Relaxed surfaces of RhSe2 (Pa-3)

Miller indices refer to the conventional cell with roughly a = 6.0 Å. A slab's termination, or an adsorbate's site, needn't be the most stable one. Unless it was free, the lattice is the bulk crystal's, which may come from another functional.

A (100) slab (8 Rh and 16 Se atoms), relaxed in r2SCAN:
24
Lattice="6.0494 0 0 0 6.0494 0 0 0 24.8923" pbc="T T F"
Se 2.249 2.191 7.164
Se 0.776 5.216 7.164
Rh 0.073 2.985 8.007
Rh 2.952 6.01 8.007
Se 5.352 0.669 8.482
Se 3.722 3.694 8.482
Se 2.304 0.784 10.229
Se 0.72 3.808 10.229
Rh 0.031 0.068 10.961
Rh 2.994 3.093 10.961
Se 5.322 2.377 11.654
Se 3.752 5.402 11.654
Se 2.297 2.377 13.239
Se 0.728 5.402 13.239
Rh 3.055 0.068 13.932
Rh 6.019 3.093 13.932
Se 5.329 0.784 14.664
Se 3.745 3.808 14.664
Se 2.328 0.669 16.41
Se 0.697 3.694 16.41
Rh 3.098 2.985 16.885
Rh 5.977 6.01 16.885
Se 5.274 2.191 17.728
Se 3.8 5.216 17.728

A (211) slab (20 Rh and 40 Se atoms), relaxed in r2SCAN with the first 18 atoms held:
60
Lattice="8.5551 0 0 0 10.4778 0 0 0 26.6882" pbc="T T F"
Se 1.094 5.666 11.478
Se 3.232 8.305 11.506
Rh 0 3.493 12.109
Rh 4.278 3.493 12.109
Se 7.462 1.32 12.741
Se 5.323 9.158 12.713
Se 2.139 0.466 13.344
Se 2.139 3.027 13.344
Rh 2.139 6.985 13.344
Rh 6.416 6.985 13.344
Se 0 8.305 13.316
Se 4.278 5.666 13.372
Se 5.371 2.173 13.948
Se 7.51 4.812 13.975
Rh 0 0 14.579
Rh 4.278 0 14.579
Se 1.045 5.666 15.182
Se 3.184 8.305 15.21
Se 7.575 7.367 7.406
Se 4.259 3.001 7.695
Se 5.531 5.937 7.728
Se 0.175 4.664 8.227
Se 2.227 7.471 8.38
Rh 7.696 9.511 8.444
Se 1.784 9.834 8.388
Rh 6.454 3.75 8.47
Rh 2.207 3.445 8.719
Se 7.349 1.419 9.023
Se 5.321 9.3 8.98
Rh 0.107 6.801 9.593
Rh 4.367 7.03 9.663
Se 0.937 2.117 10.217
Se 3.219 4.834 10.308
Se 4.194 1.375 10.67
Se 8.447 9.127 10.752
Rh 6.287 0.054 10.947
Se 6.411 3.989 10.857
Se 6.473 6.502 10.881
Rh 2.062 10.45 10.88
Rh 2.198 3.518 15.744
Rh 6.463 3.521 15.772
Se 4.334 4.834 15.833
Se 6.386 7.485 15.797
Se 0.076 2.236 15.887
Se 6.423 10 15.853
Se 3.461 1.424 16.448
Se 1.086 9.182 16.396
Rh 0.005 6.945 17.012
Rh 4.199 7.083 17.062
Se 7.421 4.833 17.673
Rh 2.089 0.163 17.921
Se 6.119 2.139 17.999
Rh 8.536 2.778 18.225
Se 2.22 3.916 18.207
Rh 6.467 10.17 18.208
Se 2.059 6.388 18.291
Se 4.106 9.298 18.394
Se 7.283 7.977 18.982
Se 0.06 0.482 19.204
Se 5.362 6.599 19.18

A (110) slab (12 Rh and 24 Se atoms), relaxed in r2SCAN:
36
Lattice="6.0494 0 0 0 8.5551 0 0 0 27.2209" pbc="T T F"
Se 3.277 0.012 7.277
Se 5.219 5.456 8.336
Se 0.667 7.401 8.289
Rh 3.163 2.004 8.534
Rh 2.968 6.447 8.536
Se 2.162 4.201 9.047
Se 5.458 2.141 9.146
Rh 6.037 4.251 10.416
Rh 0.053 0.007 10.454
Se 2.332 1.056 10.479
Se 3.798 7.534 10.467
Se 3.748 4.264 11.391
Se 0.782 6.395 11.496
Se 5.399 1.144 12.539
Se 0.791 3.161 12.511
Rh 3.102 2.163 12.587
Rh 3.107 6.397 12.571
Se 5.409 6.418 13.539
Se 2.384 8.554 13.682
Rh 0.078 4.254 14.634
Rh 0.083 0.019 14.65
Se 3.816 3.255 14.71
Se 2.374 5.272 14.681
Se 3.806 0.022 15.725
Se 0.723 2.152 15.829
Se 5.356 5.361 16.742
Rh 3.012 2.165 16.805
Rh 3.078 6.41 16.767
Se 0.773 7.437 16.754
Se 2.434 4.275 18.075
Se 5.187 2.215 18.174
Rh 0.138 4.412 18.687
Rh 5.993 8.524 18.685
Se 2.194 0.961 18.885
Se 3.692 7.571 18.932
Se 0.253 6.405 19.944

A (201) slab (16 Rh and 32 Se atoms), relaxed in r2SCAN:
48
Lattice="6.0494 0 0 0 13.5268 0 0 0 24.5309" pbc="T T F"
Se 3.406 1.737 7.186
Se 2.217 11.822 7.353
Rh 3.141 3.981 7.865
Se 2.299 6.272 7.879
Se 3.824 10 7.867
Rh 0.011 10.906 7.948
Se 5.477 4.387 8.331
Se 0.666 1.113 8.519
Rh 2.897 0.073 8.972
Rh 0.091 6.681 9.007
Se 0.823 9.02 9.136
Se 5.272 12.759 9.158
Se 3.781 7.082 9.717
Se 2.287 3.69 10.003
Rh 3.075 9.455 10.203
Rh 0.011 2.749 10.275
Se 3.703 1.77 10.614
Se 2.274 11.849 10.634
Se 5.381 9.763 11.145
Se 0.784 6.373 11.292
Rh 3.071 5.436 11.635
Rh 6.004 12.186 11.56
Se 5.374 4.473 11.945
Se 0.68 1.052 11.982
Se 3.704 12.475 12.549
Se 2.35 9.054 12.586
Rh 0.046 8.091 12.896
Rh 2.979 1.341 12.97
Se 3.808 7.154 13.239
Se 2.356 3.764 13.385
Se 5.298 1.678 13.897
Se 0.678 11.757 13.917
Rh 0.051 4.072 14.328
Rh 3.035 10.777 14.256
Se 5.311 9.837 14.528
Se 0.756 6.445 14.814
Se 2.248 0.768 15.373
Se 3.848 4.506 15.395
Rh 3.116 6.846 15.524
Rh 5.922 13.454 15.559
Se 3.691 12.413 16.012
Se 2.452 9.14 16.2
Rh 3.036 2.621 16.583
Se 0.799 3.527 16.664
Se 5.323 7.254 16.652
Rh 0.117 9.546 16.665
Se 5.242 1.705 17.178
Se 0.381 11.79 17.344
